Relaxed surfaces of Mo4Sr3Cu2O16 (P1)

Miller indices refer to the conventional cell with roughly a = 5.4 Å, b = 5.4 Å, c = 12.1 Å, alpha = 92.5°, beta = 91.5°, gamma = 90.5°. A slab's termination, or an adsorbate's site, needn't be the most stable one. Unless it was free, the lattice is the bulk crystal's, which may come from another functional.

A (001) slab with H2O added as an adsorbate (Cu4H2Mo8O33Sr6), relaxed in r2SCAN+U with the first 16 atoms held:
53
Lattice="5.445 5.4639 0 -5.4659 5.4639 0 0 0 26.4767" pbc="T T F"
O 1.26 1.616 6.443
O -1.115 3.27 6.442
O 1.25 7.081 6.443
O -1.126 8.735 6.441
Mo 0.074 2.446 7.429
Sr -2.657 5.181 7.415
Sr 2.798 5.182 7.415
Mo 0.063 7.91 7.429
O 0.911 3.754 8.345
O 0.9 9.218 8.345
O -0.765 1.144 8.352
O -0.775 6.608 8.352
O -1.899 3.722 9.347
O 3.556 3.722 9.347
O -3.429 6.642 9.353
O 2.027 6.642 9.353
Sr 0.066 5.175 10.304
Mo -2.671 7.918 10.331
Mo 2.787 7.915 10.335
Sr 0.063 10.656 10.305
O -1.396 1.695 11.331
O 1.529 3.21 11.321
O -1.411 7.134 11.308
O 1.521 8.695 11.306
O 4.083 4.387 12.229
O -1.355 4.409 12.299
O -3.942 5.944 12.3
O 1.5 6.006 12.266
Mo -2.668 5.142 13.235
Mo 2.817 5.216 13.168
Sr -0.011 7.894 13.299
Sr 0.124 2.477 13.442
O -3.363 3.788 14.173
O 2.049 4.005 14.199
O 3.601 6.455 14.197
O -1.834 6.368 14.265
O -4.436 6.369 15.203
O -0.604 9.342 15.25
Cu 2.417 7.623 15.277
O -0.596 3.887 15.736
O 0.96 6.431 15.69
Cu -2.407 6.734 15.999
Cu 3.228 3.795 16.106
Mo 0.282 10.593 16.274
Cu -2.223 4.068 16.571
Mo 0.47 5.04 16.703
O -3.894 4.279 17.224
O 1.862 4.086 17.296
O 4.694 5.924 17.352
O -2.645 6.978 17.888
O -0.358 5.636 18.095
H -2.882 7.884 18.151
H -1.811 6.69 18.315
